Relaxed surfaces of CsGe6Te24Nb24 (P-62m)

Miller indices refer to the conventional cell with roughly a = 19.1 Å, c = 4.9 Å. A slab's termination, or an adsorbate's site, needn't be the most stable one. Unless it was free, the lattice is the bulk crystal's, which may come from another functional.

A (11-20) slab (2 Cs, 12 Ge, 48 Nb and 48 Te atoms), relaxed in r2SCAN+rVV10 with the first 43 atoms held:
110
Lattice="4.8905 0 0 0 33.2718 0 0 0 34.3242" pbc="T T F"
Te 0 14.634 13.726
Te 0 18.638 13.726
Nb 2.445 1.665 13.854
Nb 0 8.735 13.886
Nb 0 24.537 13.886
Nb 2.445 31.607 13.854
Nb 0 0 14.517
Te 2.445 7.336 14.693
Nb 0 11.977 14.732
Nb 0 21.295 14.732
Te 2.445 25.936 14.693
Te 0 2.811 14.994
Nb 2.445 10.176 14.976
Nb 2.445 23.095 14.976
Te 0 30.461 14.994
Te 2.445 0 16.147
Te 2.445 12.777 16.109
Te 2.445 20.495 16.109
Te 0 9.792 16.529
Te 0 23.48 16.529
Te 2.445 16.636 17.795
Te 0 4.813 18.461
Te 0 28.459 18.461
Cs 0 0 18.929
Te 2.445 7.806 18.878
Te 2.445 25.466 18.878
Te 0 13.818 19.004
Te 0 19.454 19.004
Nb 0 16.636 19.41
Nb 2.445 5.227 20.024
Nb 2.445 28.045 20.024
Nb 2.445 14.971 20.113
Nb 2.445 18.301 20.113
Te 2.445 2.409 20.319
Nb 0 7.013 20.259
Nb 0 26.259 20.259
Te 2.445 30.863 20.319
Nb 0 3.821 21.135
Nb 0 29.451 21.135
Te 0 9.662 21.253
Te 0 23.61 21.253
Nb 2.445 8.125 21.697
Nb 2.445 25.147 21.697
Te 2.445 0 8.214
Te 0 11.848 8.859
Te 0 21.423 8.859
Cs 0 16.636 9.17
Te 2.445 8.829 9.268
Te 2.445 24.443 9.268
Te 0 2.817 9.389
Te 0 30.455 9.389
Nb 0 0 9.819
Nb 2.445 11.417 10.428
Nb 2.445 21.854 10.428
Nb 2.445 1.668 10.515
Nb 2.445 31.604 10.515
Nb 0 9.634 10.655
Te 2.445 14.258 10.716
Te 2.445 19.013 10.716
Nb 0 23.638 10.655
Nb 0 12.817 11.536
Nb 0 20.454 11.536
Te 0 6.982 11.654
Te 0 26.29 11.654
Nb 2.445 8.518 12.092
Nb 2.445 24.754 12.092
Ge 1.223 0 12.172
Ge 3.667 0 12.172
Nb 0 2.354 12.187
Te 2.445 3.951 12.201
Te 2.445 29.321 12.201
Nb 0 30.917 12.187
Ge 1.222 10.782 12.709
Ge 3.668 10.782 12.709
Ge 1.222 22.49 12.709
Ge 3.668 22.49 12.709
Nb 2.445 13.075 13.303
Nb 2.445 20.197 13.303
Te 2.445 12.691 21.793
Nb 0 14.281 21.799
Ge 1.222 16.636 21.784
Ge 3.668 16.636 21.784
Nb 0 18.991 21.799
Te 2.445 20.58 21.793
Ge 1.223 5.857 22.308
Ge 3.668 5.857 22.308
Ge 1.223 27.415 22.308
Ge 3.668 27.415 22.308
Nb 2.445 3.572 22.916
Nb 2.445 29.7 22.916
Te 0 2.017 23.331
Te 0 31.255 23.331
Nb 0 7.905 23.478
Nb 2.445 14.975 23.467
Nb 2.445 18.297 23.467
Nb 0 25.367 23.478
Nb 0 16.636 24.153
Nb 0 4.679 24.347
Te 2.445 9.312 24.273
Te 2.445 23.959 24.273
Nb 0 28.593 24.347
Nb 2.445 6.475 24.58
Te 0 13.82 24.594
Te 0 19.451 24.594
Nb 2.445 26.797 24.58
Te 2.445 3.876 25.732
Te 2.445 29.396 25.732
Te 2.445 16.636 25.766
Te 0 6.889 26.131
Te 0 26.383 26.131

A (10-11) slab (3 Cs, 18 Ge, 72 Nb and 72 Te atoms), relaxed in r2SCAN+rVV10 with the first 89 atoms held:
165
Lattice="19.2095 0 0 9.6047 17.3398 0 0 0 33.5573" pbc="T T F"
Ge 22.59 6.652 12.882
Te 21.534 10.649 12.981
Nb 14.166 9.759 13.243
Te 8.471 0.69 13.361
Te 16.428 0.69 13.361
Nb 23.771 8.96 13.478
Te 11.929 8.07 13.74
Nb 20.54 8.107 13.729
Te 7.206 7.945 13.776
Ge 12.985 12.067 13.839
Nb 20.394 16.432 13.83
Nb 23.74 16.432 13.83
Te 10.995 15.719 14.04
Te 18.742 5.997 14.349
Nb 5.408 5.849 14.393
Te 16.39 14.327 14.449
Nb 13.584 14.612 14.365
Ge 12.448 1.034 14.533
Te 22.08 14.243 14.474
Nb 21.415 5.045 14.629
Nb 10.7 13.015 14.835
Te 9.68 4.083 14.912
Te 15.275 4.076 14.914
Nb 12.471 3.638 15.043
Te 4.402 3.3 15.142
Ge 22.59 7.342 15.228
Nb 15.257 11.832 15.182
Te 24.579 10.991 15.43
Te 9.554 10.541 15.562
Nb 10.086 1.379 15.706
Nb 14.798 1.379 15.706
Cs 19.209 1.379 15.706
Nb 12.373 10.235 15.652
Nb 21.977 9.864 15.761
Te 19.159 9.558 15.851
Te 14.974 9.107 15.983
Nb 5.652 8.266 16.231
Ge 12.985 12.757 16.185
Te 14.006 16.799 16.271
Nb 22.076 16.461 16.37
Te 19.284 16.015 16.501
Te 24.88 16.022 16.499
Nb 20.304 7.084 16.578
Nb 11.811 15.053 16.784
Ge 12.448 1.724 16.88
Te 12.475 5.855 16.939
Nb 3.979 5.486 17.048
Te 6.785 5.771 16.964
Nb 15.013 14.25 17.02
Te 9.137 14.102 17.064
Te 20.6 4.38 17.373
Nb 10.789 3.667 17.583
Nb 14.135 3.667 17.583
Ge 22.59 8.031 17.574
Te 16.81 12.153 17.637
Nb 10.935 11.991 17.684
Te 21.534 12.028 17.673
Nb 14.166 11.139 17.935
Te 8.471 2.069 18.052
Te 16.428 2.069 18.052
Nb 23.771 10.339 18.17
Te 11.929 9.449 18.432
Nb 20.54 9.487 18.421
Nb 10.789 0.471 18.522
Nb 14.135 0.471 18.522
Te 7.206 9.325 18.468
Ge 12.985 13.446 18.531
Te 10.995 17.098 18.732
Te 18.742 7.376 19.041
Nb 5.408 7.228 19.085
Te 16.39 15.706 19.141
Nb 13.584 15.992 19.057
Ge 12.448 2.414 19.225
Te 22.08 15.622 19.166
Nb 21.415 6.424 19.321
Nb 10.7 14.394 19.527
Te 9.68 5.462 19.604
Te 15.275 5.456 19.606
Nb 12.471 5.017 19.734
Te 4.402 4.679 19.834
Ge 22.59 8.721 19.92
Nb 15.257 13.212 19.874
Te 24.579 12.371 20.121
Nb 12.373 11.614 20.344
Te 9.554 11.92 20.254
Nb 10.086 2.759 20.398
Nb 14.798 2.759 20.398
Cs 19.209 2.759 20.398
Te 14.974 10.486 20.675
Ge 3.425 5.246 8.102
Te 21.594 9.238 8.339
Nb 4.552 7.528 8.88
Nb 20.639 6.706 9.091
Te 7.19 6.588 9.152
Te 18.837 4.614 9.665
Nb 5.381 4.525 9.757
Ge 22.041 16.921 9.777
Nb 2.28 3.74 9.956
Te 9.701 2.63 10.254
Te 15.249 2.605 10.263
Nb 12.468 2.16 10.419
Te 4.406 1.978 10.477
Ge 3.402 5.969 10.569
Te 5.363 9.582 10.723
Cs 9.58 17.218 10.734
Te 19.173 8.15 11.097
Nb 21.983 8.475 11.052
Nb 19.754 17.331 11.112
Nb 24.319 17.316 11.091
Ge 13.005 11.317 11.413
Nb 5.664 6.877 11.532
Te 13.982 15.373 11.641
Nb 22.074 15.137 11.744
Nb 20.327 5.685 11.856
Te 19.305 14.662 11.868
Te 24.853 14.671 11.875
Ge 12.443 0.333 12.228
Te 12.471 4.433 12.176
Nb 11.853 13.616 12.181
Nb 3.974 4.104 12.335
Te 6.781 4.38 12.252
Te 9.203 12.708 12.42
Nb 14.969 12.842 12.41
Te 20.603 2.97 12.607
Nb 10.788 2.271 12.87
Nb 14.132 2.256 12.868
Te 16.772 10.782 13.006
Nb 11.005 10.627 13.058
Nb 22.054 11.217 20.201
Nb 5.656 9.654 20.661
Te 4.446 0.882 20.823
Ge 12.984 14.17 20.937
Nb 12.453 0.553 21.041
Nb 20.312 8.375 21.032
Te 19.424 10.952 20.964
Te 19.2 17.313 21.088
Te 24.916 17.318 21.095
Nb 3.988 6.799 21.498
Nb 11.844 16.425 21.488
Te 9.089 15.486 21.649
Nb 14.984 15.619 21.715
Ge 12.435 3.178 21.908
Nb 10.728 5 22.038
Nb 14.17 4.978 22.036
Te 12.468 7.13 22.009
Te 6.602 7.435 21.994
Te 16.888 13.498 22.232
Te 20.697 5.973 22.324
Nb 10.985 13.413 22.382
Nb 14.146 12.587 22.614
Nb 10.687 1.673 22.937
Nb 14.18 1.681 22.937
Te 8.628 3.509 23.015
Te 16.29 3.477 22.998
Te 11.931 10.759 23.058
Nb 4.044 0.058 23.419
Ge 12.998 14.981 23.617
Te 1.489 1.115 23.66
Nb 10.624 15.731 23.92
Te 16.303 17.1 24.109
Te 22.045 17.215 24.069
Nb 15.371 14.509 24.275
Nb 12.352 12.853 24.774
Te 9.7 13.473 25.196
Te 14.888 12.134 25.585

A (0001) slab (3 Cs, 18 Ge, 72 Nb and 72 Te atoms), relaxed in r2SCAN+rVV10 with the first 55 atoms held:
165
Lattice="19.2095 0 0 -9.6047 16.6359 0 0 0 29.8289" pbc="T T F"
Te 8.471 0 13.08
Te 16.428 0 13.08
Nb 10.789 1.665 13.08
Nb 14.135 1.665 13.08
Te 1.391 2.409 13.08
Nb 3.979 3.562 13.08
Te 6.785 3.859 13.08
Te 12.475 3.947 13.08
Nb 1.095 5.227 13.08
Nb 5.652 6.459 13.08
Te -4.235 7.336 13.08
Te -0.051 7.806 13.08
Nb 2.768 8.125 13.08
Nb 12.373 8.511 13.08
Te 9.554 8.83 13.08
Te 5.369 9.3 13.08
Nb -3.952 10.176 13.08
Nb 10.7 11.409 13.08
Te 2.87 12.689 13.08
Te -2.819 12.777 13.08
Nb -5.625 13.074 13.08
Te -8.214 14.227 13.08
Nb 1.185 14.971 13.08
Nb 4.531 14.971 13.08
Ge 12.448 0 14.303
Ge 3.381 5.855 14.303
Ge -6.224 10.78 14.303
Cs 0 0 15.526
Nb 10.086 0 15.526
Nb 14.798 0 15.526
Te 4.402 2.002 15.526
Nb 12.471 2.354 15.526
Te 9.68 2.818 15.526
Te 15.275 2.811 15.526
Nb 2.206 3.821 15.526
Nb 5.408 4.659 15.526
Te -0.467 4.813 15.526
Te 7.206 6.844 15.526
Nb 1.331 7.013 15.526
Te 11.929 6.974 15.526
Nb 4.562 7.901 15.526
Nb -5.043 8.735 15.526
Nb 10.935 9.623 15.526
Te 2.324 9.662 15.526
Te -2.399 9.792 15.526
Te 9.137 11.823 15.526
Nb -4.197 11.977 15.526
Nb -7.399 12.815 15.526
Te 0.075 13.818 15.526
Te 5.67 13.825 15.526
Nb 2.866 14.282 15.526
Te -5.203 14.634 15.526
Ge 12.448 0 16.748
Ge 3.381 5.855 16.748
Ge -6.224 10.78 16.748
Te 16.199 0 7.893
Te 1.505 2.607 7.893
Te 12.387 3.819 7.919
Te 6.718 3.999 7.919
Te 0.104 7.817 7.919
Te 9.709 8.818 7.919
Te -2.887 12.637 7.919
Te 2.783 12.817 7.919
Te -8.1 14.029 7.893
Te 8.578 0 7.991
Te -4.289 7.428 7.991
Te 5.316 9.208 7.991
Nb 14.126 1.749 8.475
Nb 10.65 1.752 8.507
Nb 4.056 3.528 8.475
Nb 1.027 5.277 8.475
Nb 5.798 6.537 8.507
Nb 2.762 8.289 8.507
Nb 12.367 8.347 8.507
Nb -3.807 10.099 8.507
Nb 10.632 11.359 8.475
Nb -5.548 13.108 8.475
Nb 1.045 14.883 8.507
Nb 4.521 14.887 8.475
Ge 12.393 0 8.981
Ge 3.408 5.903 8.981
Ge -6.197 10.733 8.981
Cs 0 0 10.32
Nb 10.118 0 10.648
Nb 14.735 0 10.601
Nb 12.435 2.309 10.628
Nb 2.237 3.875 10.601
Nb 5.387 4.712 10.628
Nb 1.387 7.022 10.628
Nb 4.546 7.874 10.648
Nb -5.059 8.762 10.648
Nb 10.992 9.614 10.628
Nb -4.218 11.924 10.628
Nb -7.368 12.761 10.601
Nb 2.83 14.327 10.628
Te 4.436 1.967 10.714
Te 15.288 2.858 10.714
Te -0.514 4.826 10.714
Te 9.09 11.81 10.714
Te 5.683 13.778 10.714
Te -5.169 14.668 10.714
Te 9.595 2.88 10.765
Te 7.302 6.887 10.765
Te 11.918 6.869 10.765
Te -2.303 9.749 10.765
Te 2.313 9.767 10.765
Te -0.01 13.756 10.765
Ge 12.448 0 11.788
Ge 3.381 5.855 11.788
Ge -6.224 10.78 11.788
Te 8.483 0 18.002
Nb 14.136 1.649 17.999
Nb 10.787 1.669 17.989
Nb 3.965 3.569 17.999
Te 6.771 3.861 18.011
Te 12.48 3.933 18.011
Nb 1.108 5.218 17.999
Nb 5.657 6.459 17.989
Te -4.241 7.346 18.002
Te -0.041 7.795 18.011
Nb 2.765 8.129 17.989
Nb 12.37 8.507 17.989
Te 9.563 8.841 18.011
Te 5.363 9.29 18.002
Nb -3.948 10.177 17.989
Nb 10.713 11.418 17.999
Te 2.875 12.703 18.011
Te -2.834 12.774 18.011
Nb -5.64 13.067 17.999
Nb 1.182 14.967 17.989
Nb 4.532 14.987 17.999
Te 16.436 0 18.052
Te 1.387 2.402 18.052
Te -8.218 14.234 18.052
Ge 12.437 0 19.161
Ge 3.386 5.865 19.161
Ge -6.219 10.771 19.161
Nb 10.146 0 20.335
Nb 4.532 7.849 20.335
Nb -5.073 8.787 20.335
Nb 14.708 0 20.373
Te 4.375 2.053 20.386
Nb 12.468 2.284 20.359
Te 9.7 2.778 20.383
Te 15.244 2.762 20.386
Nb 2.251 3.898 20.373
Nb 5.349 4.697 20.359
Te -0.409 4.815 20.386
Te 7.161 6.846 20.383
Nb 1.393 6.98 20.359
Te 11.953 7.011 20.383
Te 2.348 9.624 20.383
Nb 10.998 9.656 20.359
Te -2.444 9.79 20.383
Te 9.196 11.821 20.386
Nb -4.256 11.939 20.359
Nb -7.354 12.738 20.373
Te 0.096 13.857 20.383
Te 5.639 13.874 20.386
Nb 2.863 14.352 20.359
Te -5.23 14.583 20.386
Cs 0 0 20.77
Ge 12.429 0 21.726
Ge 3.39 5.872 21.726
Ge -6.214 10.764 21.726

A (11-21) slab (3 Cs, 18 Ge, 72 Nb and 72 Te atoms), relaxed in r2SCAN+rVV10 with the first 104 atoms held:
165
Lattice="19.8222 0 0 -8.1013 18.0912 0 0 0 34.678" pbc="T T F"
Nb 13.292 2.818 13.118
Nb -2.861 13.283 13.118
Te 1.951 3.011 13.431
Nb 15.547 0.428 13.515
Nb -5.963 14.364 13.515
Te 10.587 3.515 13.569
Te -1.118 11.099 13.569
Nb 6.447 5.622 13.815
Nb 2.496 8.182 13.815
Te 7.013 10.825 14.179
Te 11.268 13.711 14.511
Te 7.908 15.888 14.511
Nb 10.981 0.885 14.584
Nb -3.681 10.383 14.584
Te 13.899 5.213 14.67
Te -0.922 14.816 14.67
Nb 3.344 5.162 14.87
Ge 4.784 7.385 14.894
Nb 13.01 11.514 14.968
Nb 5.191 16.58 14.968
Ge 13.572 1.121 15.138
Te 5.472 3.276 15.087
Te 0.754 6.333 15.087
Ge -4.523 12.845 15.138
Nb 15.508 2.954 15.19
Nb 7.287 8.185 15.231
Nb 4.492 9.996 15.231
Nb -3.642 15.361 15.19
Te 17.73 1.201 15.324
Te -6.15 16.673 15.324
Te 13.973 8.981 15.783
Te 2.486 16.424 15.783
Nb 12.266 3.279 15.949
Nb -2.02 12.534 15.949
Te 8.385 5.684 15.995
Te 1.761 9.976 15.995
Nb 13.385 14.11 16.499
Nb 7.407 17.983 16.499
Te 17.216 4.829 16.66
Nb 5.666 5.683 16.749
Nb 2.871 7.494 16.749
Te -2.629 17.686 16.66
Cs 1.207 1.862 16.872
Te 9.396 9.319 16.906
Te 4.666 12.384 16.906
Te 10.019 1.972 17.129
Ge 5.388 8.316 17.073
Te -2.295 9.95 17.129
Nb 6.834 10.548 17.09
Nb 12.266 0.216 17.258
Ge 14.175 2.052 17.316
Nb -4.816 11.283 17.258
Ge -3.92 13.776 17.316
Nb 14.499 4.68 17.476
Nb -1.654 15.145 17.476
Te 3.157 4.874 17.789
Te 12.275 11.849 17.772
Te 5.798 16.046 17.772
Nb 16.753 2.29 17.873
Te 11.794 5.378 17.927
Te 0.088 12.962 17.927
Nb -4.757 16.226 17.873
Nb 7.654 7.484 18.173
Nb 3.703 10.044 18.173
Te 8.22 12.687 18.537
Nb 12.187 2.747 18.942
Nb -2.474 12.246 18.942
Te 12.475 15.573 18.869
Te 9.115 17.75 18.869
Te 15.106 7.076 19.028
Te 0.284 16.678 19.028
Nb 4.551 7.024 19.228
Nb 14.499 0.351 19.326
Ge 5.991 9.247 19.252
Nb -5.605 13.376 19.326
Te 6.679 5.139 19.445
Te 1.96 8.196 19.445
Ge 14.778 2.983 19.496
Nb 16.715 4.817 19.548
Ge -3.317 14.707 19.496
Nb -2.435 17.224 19.548
Nb 8.494 10.048 19.589
Nb 5.699 11.859 19.589
Te 3.157 0.444 19.682
Te -0.885 3.063 19.682
Te 11.794 0.195 20.142
Te -4.642 10.843 20.142
Nb 13.472 5.141 20.307
Nb -0.814 14.397 20.307
Te 9.592 7.547 20.353
Te 2.967 11.839 20.353
Nb 16.715 1.754 20.857
Nb -5.23 15.972 20.857
Te 6.679 1.457 21.018
Te -1.4 6.691 21.018
Nb 6.873 7.545 21.107
Nb 4.077 9.356 21.107
Cs 2.413 3.725 21.23
Te 11.225 3.835 21.487
Te -1.088 11.812 21.487
Nb 13.472 2.078 21.616
Nb -3.609 13.145 21.616
Ge 15.381 3.914 21.674
Ge -2.714 15.638 21.674
Te 6.941 5.618 8.24
Te 2.29 8.631 8.24
Ge 2.951 4.555 8.287
Nb 4.395 6.783 8.474
Nb 5.191 3.823 9.507
Nb 1.367 6.3 9.507
Te 5.776 8.914 9.804
Nb 2.191 3.383 10.541
Ge 3.59 5.541 10.574
Te 4.234 1.474 10.751
Te -0.385 4.467 10.751
Nb 6.083 6.306 10.86
Nb 3.27 8.129 10.86
Te 7.159 3.797 11.589
Te 0.54 8.086 11.589
Cs 11.673 18.017 12.241
Te 16.01 2.948 12.371
Nb 4.444 3.815 12.37
Nb 1.665 5.615 12.37
Te -3.852 15.816 12.371
Te 8.2 7.472 12.554
Te 3.468 10.538 12.554
Ge 4.183 6.457 12.726
Nb 5.626 8.684 12.726
Ge 12.947 0.154 12.876
Ge -5.15 11.879 12.876
Nb 15.689 6.484 21.883
Nb -0.494 16.969 21.883
Te 13.455 13.686 22.124
Te 6.992 17.874 22.124
Te 12.917 7.243 22.203
Te 1.331 14.749 22.203
Nb 17.909 4.135 22.267
Nb -3.545 18.035 22.267
Te 4.515 6.969 22.415
Te 18.425 1.414 23.143
Te -6.239 17.394 23.143
Nb 13.444 4.584 23.283
Nb -1.311 14.143 23.283
Te 9.502 0.46 23.749
Nb 6.797 0.916 23.679
Nb 15.683 2.241 23.657
Nb -1.942 6.577 23.679
Te -3.464 8.86 23.749
Nb -4.364 15.229 23.657
Ge 16.059 4.953 24.208
Ge -2.043 16.681 24.208
Te 4.453 2.24 24.329
Te 0.225 4.98 24.329
Te 12.898 1.962 24.427
Nb 14.518 6.924 24.406
Te -3.481 12.574 24.427
Nb 0.386 16.08 24.406
Nb 17.87 3.39 24.975
Nb -4.209 17.695 24.975
Nb 14.518 3.724 25.751
Nb -2.534 14.772 25.751
Te 12.662 5.738 26.059
Te 0.062 13.901 26.059
Te 16.334 1.881 26.686
Te -4.959 15.676 26.686

A (11-21) slab (3 Cs, 18 Ge, 72 Nb and 72 Te atoms), relaxed in r2SCAN+rVV10 with the first 59 atoms held:
165
Lattice="19.8222 0 0 -8.1013 18.0912 0 0 0 29.4542" pbc="T T F"
Nb 12.266 3.279 12.548
Nb -2.02 12.534 12.548
Te 8.385 5.684 12.594
Te 1.761 9.976 12.594
Nb 13.385 14.11 13.098
Nb 7.407 17.983 13.098
Te 17.216 4.829 13.259
Nb 5.666 5.683 13.348
Nb 2.871 7.494 13.348
Te -2.629 17.686 13.259
Cs 1.207 1.862 13.471
Te 9.396 9.319 13.505
Te 4.666 12.384 13.505
Te 10.019 1.972 13.728
Ge 5.388 8.316 13.672
Te -2.295 9.95 13.728
Nb 6.834 10.548 13.69
Nb 12.266 0.216 13.857
Ge 14.175 2.052 13.916
Nb -4.816 11.283 13.857
Ge -3.92 13.776 13.916
Nb 14.499 4.68 14.075
Nb -1.654 15.145 14.075
Te 3.157 4.874 14.388
Te 12.275 11.849 14.371
Te 5.798 16.046 14.371
Nb 16.753 2.29 14.472
Te 11.794 5.378 14.526
Te 0.088 12.962 14.526
Nb -4.757 16.226 14.472
Nb 7.654 7.484 14.772
Nb 3.703 10.044 14.772
Te 8.22 12.687 15.136
Nb 12.187 2.747 15.541
Nb -2.474 12.246 15.541
Te 12.475 15.573 15.468
Te 9.115 17.75 15.468
Te 15.106 7.076 15.627
Te 0.284 16.678 15.627
Nb 4.551 7.024 15.827
Nb 14.499 0.351 15.925
Ge 5.991 9.247 15.851
Nb -5.605 13.376 15.925
Te 6.679 5.139 16.044
Te 1.96 8.196 16.044
Ge 14.778 2.983 16.095
Nb 16.715 4.817 16.147
Ge -3.317 14.707 16.095
Nb -2.435 17.224 16.147
Nb 8.494 10.048 16.188
Nb 5.699 11.859 16.188
Te 3.157 0.444 16.281
Te -0.885 3.063 16.281
Te 11.794 0.195 16.741
Te -4.642 10.843 16.741
Nb 13.472 5.141 16.906
Nb -0.814 14.397 16.906
Te 9.592 7.547 16.953
Te 2.967 11.839 16.953
Te 7.043 3.821 8.173
Te 0.653 7.978 8.16
Nb 10.878 1.514 8.62
Ge 13.098 0.257 8.81
Cs 11.602 18.013 8.82
Te 15.945 2.894 8.888
Te -3.924 15.739 8.886
Ge 4.152 6.398 9.004
Te 8.105 7.5 9.107
Te 3.54 10.473 9.115
Nb 4.609 3.854 9.247
Nb 1.645 5.771 9.246
Ge -5.093 11.781 9.239
Nb 12.181 12.084 9.178
Nb 6.157 16.103 9.154
Te 0.693 18.028 9.283
Te -3.554 8.092 9.401
Nb 5.643 8.71 9.52
Te 1.97 3.022 9.689
Te 11.192 9.639 9.67
Nb 3.081 16.65 9.677
Nb 13.294 2.76 9.818
Nb 13.954 9.35 9.804
Te 4.37 14.193 9.786
Nb -2.889 13.342 9.896
Nb -5.915 14.225 10.148
Nb 15.447 0.454 10.169
Te 10.619 3.705 10.194
Te -1.163 11.171 10.165
Nb 6.392 5.62 10.328
Nb 2.518 8.134 10.323
Te 7.014 10.821 10.801
Nb 10.982 0.907 11.137
Nb -3.68 10.35 11.124
Te 11.242 13.771 11.085
Te 8.055 15.923 11.1
Te 13.905 5.208 11.234
Te -0.933 14.831 11.276
Nb 3.335 5.144 11.473
Ge 4.728 7.299 11.47
Nb 5.192 16.574 11.503
Nb 13.011 11.468 11.551
Ge 13.503 1.044 11.697
Ge -4.554 12.741 11.733
Nb 15.479 2.928 11.756
Te 5.488 3.27 11.766
Te 0.746 6.343 11.76
Nb 7.263 8.159 11.791
Nb 4.48 9.964 11.793
Nb -3.683 15.317 11.769
Te -6.197 16.634 11.842
Te 17.712 1.197 11.871
Te 2.486 16.439 12.407
Te 13.979 8.955 12.503
Nb 16.715 1.778 17.47
Nb -5.208 15.984 17.485
Te 6.683 1.451 17.556
Te -1.435 6.688 17.553
Nb 6.876 7.575 17.716
Nb 4.102 9.374 17.717
Te 10.646 11.022 17.917
Te 5.719 14.225 17.919
Ge 6.633 10.234 18.037
Nb 8.061 12.434 18.029
Cs 2.417 3.692 18.117
Te 11.239 3.823 18.09
Te -1.066 11.825 18.114
Nb 13.507 2.122 18.223
Nb -3.565 13.182 18.225
Ge 15.455 3.998 18.261
Ge -2.671 15.738 18.278
Nb 15.664 6.614 18.487
Nb -0.409 16.996 18.464
Te 13.504 13.686 18.725
Te 4.38 6.767 18.775
Te 6.986 17.935 18.764
Nb 4.599 0.012 18.949
Nb -1.827 4.175 18.903
Te 12.927 7.201 18.9
Te 1.37 14.69 18.875
Te 9.599 14.794 19.035
Nb 8.759 9.337 19.112
Nb 4.951 11.812 19.113
Nb 13.428 4.627 19.735
Te 18.372 1.51 19.821
Nb -1.304 14.195 19.823
Te -6.075 17.353 19.859
Nb 5.779 8.927 20.041
Nb 15.743 2.262 20.142
Te -3.533 8.826 20.122
Nb -4.363 15.165 20.108
Nb 6.822 0.96 20.247
Nb -1.953 6.649 20.231
Nb 9.543 12.273 20.156
Nb 7.317 13.722 20.155
Te 9.581 0.66 20.301
Te 7.859 7.042 20.377
Te 3.212 10.063 20.377
Ge 15.982 4.916 20.649
Ge 7.218 11.137 20.577
Te 4.565 2.233 20.818
Te 0.158 5.051 20.757
Nb 0.456 16.328 20.823
Ge -2.094 16.623 20.782
Te 13.081 2.167 21.061
Te -3.334 12.773 21.094
